Relaxed surfaces of Ti9N16Fe3Al4 (P3m1)

Miller indices refer to the conventional cell with roughly a = 3.0 Å, c = 39.9 Å. A slab's termination, or an adsorbate's site, needn't be the most stable one. Unless it was free, the lattice is the bulk crystal's, which may come from another functional.

A (0001) slab (8 Al, 6 Fe, 32 N and 18 Ti atoms), relaxed in r2SCAN with the first 48 atoms held:
64
Lattice="3.0404 0 0 0 5.2643 0 0 0 52.6103" pbc="T T F"
N 0 1.736 12.555
N 1.52 4.368 12.555
Al 1.52 2.613 13.174
Al 0 5.245 13.174
N 1.52 2.613 15.07
N 0 5.245 15.07
Al 0 1.736 15.69
Al 1.52 4.368 15.69
N 0 1.737 17.586
N 1.52 4.369 17.586
Al 1.52 2.614 18.207
Al 0 5.246 18.207
N 1.52 2.615 20.095
N 0 5.247 20.095
Ti 0 1.74 21.078
Ti 1.52 4.372 21.078
N 1.52 0.859 22.362
N 0 3.492 22.362
Ti 1.52 2.613 23.582
Ti 0 5.245 23.582
N 0 1.736 24.783
N 1.52 4.368 24.783
Ti 1.52 0.859 25.977
Ti 0 3.491 25.977
N 1.52 2.613 27.197
N 0 5.245 27.197
Ti 0 1.735 28.407
Ti 1.52 4.368 28.407
N 1.52 0.858 29.614
N 0 3.49 29.614
Ti 1.52 2.612 30.825
Ti 0 5.244 30.825
N 0 1.735 32.033
N 1.52 4.367 32.033
Ti 1.52 0.858 33.239
Ti 0 3.491 33.239
N 1.52 2.612 34.45
N 0 5.244 34.45
Ti 0 1.727 35.666
Ti 1.52 4.359 35.666
N 1.52 0.86 36.87
N 0 3.492 36.87
Ti 1.52 2.632 38.072
Ti 0 5.264 38.072
N 0 1.73 39.287
N 1.52 4.362 39.287
Ti 1.52 0.831 40.512
Ti 0 3.463 40.512
N 1.52 0.964 7.591
N 0 3.596 7.591
Fe 0 0.055 8.091
Fe 1.52 2.687 8.091
N 1.52 2.61 10.066
N 0 5.242 10.066
Al 0 1.733 10.654
Al 1.52 4.365 10.654
N 1.52 2.614 41.693
N 0 5.247 41.693
Fe 0 1.701 42.702
Fe 1.52 4.333 42.702
N 0 1.491 44.602
N 1.52 4.123 44.602
Fe 1.52 0.605 45.035
Fe 0 3.237 45.035
